Relaxed structures from a DFT study of cyclo[C(CH2CH3)(SiI3)CHCHCHCH] adsorbed on Si-terminated NiSi2(111)

They can include metastable forms and reference structures, such as a clean host or a free molecule. Learned potentials proposed many of the starting structures, and made any amorphous part.

A slab (C7H9I3Ni48Si97), relaxed in rev-vdW-DF2 with the first 72 atoms held:
164
Lattice="13.3188 0 0 -6.6594 11.5344 0 0 0 30" pbc="T T F"
Si 2.22 0 6
Si 8.879 0 6
Si -1.11 1.922 6
Si 5.549 1.922 6
Si 2.22 3.845 6
Si 8.879 3.845 6
Si -1.11 5.767 6
Si 5.55 5.767 6
Si -4.44 7.69 6
Si 2.22 7.69 6
Si -1.11 9.612 6
Si 5.55 9.612 6
Ni 4.44 0 6.785
Ni 11.099 0 6.785
Ni 1.11 1.922 6.785
Ni 7.769 1.922 6.785
Ni -2.22 3.845 6.785
Ni 4.44 3.845 6.785
Ni 1.11 5.767 6.785
Ni 7.769 5.767 6.785
Ni -2.22 7.69 6.785
Ni 4.44 7.69 6.785
Ni -5.549 9.612 6.785
Ni 1.11 9.612 6.785
Si 0 0 7.57
Si 6.659 0 7.57
Si 3.33 1.922 7.57
Si 9.989 1.922 7.57
Si 0 3.845 7.57
Si 6.659 3.845 7.57
Si -3.33 5.767 7.57
Si 3.33 5.767 7.57
Si 0 7.69 7.57
Si 6.659 7.69 7.57
Si -3.33 9.612 7.57
Si 3.33 9.612 7.57
Si 4.44 0 9.139
Si 11.099 0 9.139
Si 1.11 1.922 9.139
Si 7.769 1.922 9.139
Si -2.22 3.845 9.139
Si 4.44 3.845 9.139
Si 1.11 5.767 9.139
Si 7.769 5.767 9.139
Si -2.22 7.69 9.139
Si 4.44 7.69 9.139
Si -5.549 9.612 9.139
Si 1.11 9.612 9.139
Ni 0 0 9.924
Ni 6.659 0 9.924
Ni 3.33 1.922 9.924
Ni 9.989 1.922 9.924
Ni 0 3.845 9.924
Ni 6.659 3.845 9.924
Ni -3.33 5.767 9.924
Ni 3.33 5.767 9.924
Ni 0 7.69 9.924
Ni 6.659 7.69 9.924
Ni -3.33 9.612 9.924
Ni 3.33 9.612 9.924
Si 2.22 0 10.709
Si 8.879 0 10.709
Si -1.11 1.922 10.709
Si 5.549 1.922 10.709
Si 2.22 3.845 10.709
Si 8.879 3.845 10.709
Si -1.11 5.767 10.709
Si 5.55 5.767 10.709
Si -4.44 7.69 10.709
Si 2.22 7.69 10.709
Si -1.11 9.612 10.709
Si 5.55 9.612 10.709
Si 0.008 0.017 12.275
Si 3.334 1.928 12.278
Si 9.99 1.935 12.277
Si 6.679 3.85 12.278
Si -0.014 3.856 12.272
Si -3.317 5.781 12.286
Si 3.325 5.787 12.278
Si 0.01 7.696 12.278
Si 6.669 7.708 12.278
Si -3.321 9.626 12.277
Si 3.334 9.632 12.288
Si 0.015 11.527 12.271
Ni 5.578 1.904 13.037
Ni 2.191 3.86 13.036
Ni 2.227 0.012 13.07
Ni 8.877 0.024 13.092
Ni 12.203 1.928 13.067
Ni 8.891 3.854 13.07
Ni -1.093 5.778 13.089
Ni 5.559 5.783 13.051
Ni -4.43 7.708 13.067
Ni 2.223 7.704 13.069
Ni -1.105 9.606 13.068
Ni 5.56 9.632 13.064
Si 4.435 3.836 13.694
Si 7.778 5.776 13.844
Si 4.444 7.703 13.84
Si -2.207 11.528 13.849
Si 11.098 0.008 13.864
Si 1.099 1.931 13.852
Si 7.77 1.947 13.903
Si -2.215 3.852 13.874
Si 1.126 5.779 13.895
Si -2.215 7.69 13.869
Si -5.544 9.623 13.862
Si 1.112 9.62 13.871
Si 2.227 0.016 15.45
Si 5.57 1.896 15.436
Si 12.197 1.934 15.449
Si 2.188 3.852 15.436
Si 5.541 5.751 15.43
Si -4.434 7.699 15.449
Si -1.097 9.602 15.45
Si 5.553 9.622 15.445
Si 8.862 0.055 15.479
Si 8.902 3.87 15.474
Si -1.065 5.781 15.479
Si 2.228 7.72 15.476
Ni 4.395 3.764 15.897
Ni 7.765 5.782 16.143
Ni 4.456 7.687 16.138
Ni 11.087 0.016 16.175
Ni 1.084 1.927 16.162
Ni 7.75 2.002 16.238
Ni -2.185 3.864 16.186
Ni 1.175 5.791 16.221
Ni -2.209 7.684 16.183
Ni -5.544 9.627 16.177
Ni 1.107 9.652 16.181
Ni -2.205 11.509 16.157
Si -0.005 0.014 16.889
Si 6.659 0.043 16.923
Si 3.335 1.922 16.859
Si 9.983 1.956 16.934
Si 0.036 3.868 16.926
Si 9.97 5.774 16.91
Si 0.025 7.7 16.936
Si 6.662 7.689 16.901
Si -3.321 9.614 16.889
Si 3.341 9.614 16.883
Si 6.489 3.954 16.968
Si 3.48 5.671 16.964
H 3.379 4.073 18.74
C 5.567 4.277 18.688
C 4.107 4.906 18.68
H 3.967 7.663 18.944
H 5.493 3.229 19.047
H 2.363 6.986 19.248
C 6.289 5.103 19.7
C 3.35 7.167 19.714
H 7.366 5.019 19.865
C 4.038 5.808 19.962
C 5.476 5.92 20.388
H 2.82 9.092 20.524
I 0.644 4.899 20.782
C 3.182 8.12 20.893
I 3.681 2.371 21.22
H 5.797 6.594 21.184
Si 3.073 4.777 21.298
H 4.13 8.298 21.421
H 2.45 7.754 21.627
I 3.499 5.505 23.621

A slab (C7H9I3Ni48Si97), relaxed in rev-vdW-DF2 with the first 72 atoms held:
164
Lattice="13.3188 0 0 -6.6594 11.5344 0 0 0 30" pbc="T T F"
Si 2.22 0 6
Si 8.879 0 6
Si -1.11 1.922 6
Si 5.549 1.922 6
Si 2.22 3.845 6
Si 8.879 3.845 6
Si -1.11 5.767 6
Si 5.55 5.767 6
Si -4.44 7.69 6
Si 2.22 7.69 6
Si -1.11 9.612 6
Si 5.55 9.612 6
Ni 4.44 0 6.785
Ni 11.099 0 6.785
Ni 1.11 1.922 6.785
Ni 7.769 1.922 6.785
Ni -2.22 3.845 6.785
Ni 4.44 3.845 6.785
Ni 1.11 5.767 6.785
Ni 7.769 5.767 6.785
Ni -2.22 7.69 6.785
Ni 4.44 7.69 6.785
Ni -5.549 9.612 6.785
Ni 1.11 9.612 6.785
Si 0 0 7.57
Si 6.659 0 7.57
Si 3.33 1.922 7.57
Si 9.989 1.922 7.57
Si 0 3.845 7.57
Si 6.659 3.845 7.57
Si -3.33 5.767 7.57
Si 3.33 5.767 7.57
Si 0 7.69 7.57
Si 6.659 7.69 7.57
Si -3.33 9.612 7.57
Si 3.33 9.612 7.57
Si 4.44 0 9.139
Si 11.099 0 9.139
Si 1.11 1.922 9.139
Si 7.769 1.922 9.139
Si -2.22 3.845 9.139
Si 4.44 3.845 9.139
Si 1.11 5.767 9.139
Si 7.769 5.767 9.139
Si -2.22 7.69 9.139
Si 4.44 7.69 9.139
Si -5.549 9.612 9.139
Si 1.11 9.612 9.139
Ni 0 0 9.924
Ni 6.659 0 9.924
Ni 3.33 1.922 9.924
Ni 9.989 1.922 9.924
Ni 0 3.845 9.924
Ni 6.659 3.845 9.924
Ni -3.33 5.767 9.924
Ni 3.33 5.767 9.924
Ni 0 7.69 9.924
Ni 6.659 7.69 9.924
Ni -3.33 9.612 9.924
Ni 3.33 9.612 9.924
Si 2.22 0 10.709
Si 8.879 0 10.709
Si -1.11 1.922 10.709
Si 5.549 1.922 10.709
Si 2.22 3.845 10.709
Si 8.879 3.845 10.709
Si -1.11 5.767 10.709
Si 5.55 5.767 10.709
Si -4.44 7.69 10.709
Si 2.22 7.69 10.709
Si -1.11 9.612 10.709
Si 5.55 9.612 10.709
Si 0.007 0.016 12.278
Si 6.666 0.006 12.279
Si 3.345 1.918 12.272
Si 9.988 1.926 12.288
Si 0.006 3.843 12.278
Si 6.656 3.853 12.273
Si -3.331 5.778 12.279
Si 3.337 5.778 12.278
Si 0.005 7.715 12.279
Si 6.658 7.702 12.274
Si -3.331 9.631 12.288
Si 3.346 9.64 12.274
Ni 2.238 3.825 13.037
Ni 2.237 7.73 13.033
Ni 2.215 0.023 13.092
Ni -1.106 1.928 13.07
Ni 5.563 1.925 13.071
Ni 8.868 3.854 13.059
Ni -1.107 5.778 13.054
Ni 5.548 5.776 13.065
Ni 8.871 7.7 13.061
Ni -1.109 9.628 13.069
Ni 5.564 9.626 13.07
Ni 2.216 11.532 13.089
Si 1.134 5.776 13.725
Si 11.093 3.849 13.828
Si -2.224 7.699 13.835
Si 4.439 0.005 13.875
Si 11.101 0.008 13.866
Si 1.101 1.941 13.906
Si 7.773 1.923 13.867
Si 4.445 3.838 13.855
Si 7.76 5.774 13.854
Si 4.442 7.706 13.854
Si -5.544 9.623 13.869
Si 1.1 9.606 13.898
Si 2.256 3.826 15.433
Si 8.875 3.851 15.437
Si -1.074 5.779 15.432
Si 5.544 5.777 15.445
Si -4.44 7.702 15.441
Si 2.251 7.72 15.428
Si 2.201 0.05 15.483
Si 5.564 1.915 15.454
Si 12.199 1.936 15.478
Si -1.122 9.622 15.482
Si 5.568 9.638 15.45
Si 2.199 11.509 15.476
Ni 1.224 5.773 15.941
Ni -2.226 3.868 16.114
Ni -2.22 7.688 16.124
Ni 4.423 0.028 16.185
Ni 7.781 1.913 16.181
Ni 1.074 1.99 16.242
Ni 4.469 3.834 16.165
Ni 7.76 5.777 16.164
Ni 4.465 7.717 16.164
Ni -5.536 9.639 16.183
Ni 1.072 9.561 16.223
Ni 4.428 11.532 16.172
Si -0.008 0.035 16.934
Si 3.313 1.951 16.927
Si 10.009 1.957 16.9
Si 6.669 3.845 16.888
Si -3.335 5.775 16.885
Si 3.332 5.769 16.884
Si 6.668 7.707 16.89
Si -3.309 9.598 16.906
Si 3.325 9.614 16.889
Si -0.008 11.517 16.937
Si 0.009 4.056 16.97
Si 0.012 7.479 17.006
C -0.226 4.958 18.721
C -0.271 6.539 18.745
H 2.22 7.631 18.709
H -1.323 6.831 18.916
H -1.217 4.563 19.02
H 1.171 8.947 19.25
C 1.69 8.037 19.594
C 0.792 4.607 19.748
H 1.101 3.576 19.936
C 0.642 6.965 19.956
H 3.463 9.106 20.185
C 1.252 5.673 20.42
I -1.507 9.773 20.414
C 2.736 8.415 20.638
H 3.296 7.539 20.998
H 1.978 5.631 21.232
Si -0.613 7.613 21.281
I -2.528 6.053 21.498
H 2.296 8.92 21.508
I 0.289 7.905 23.562
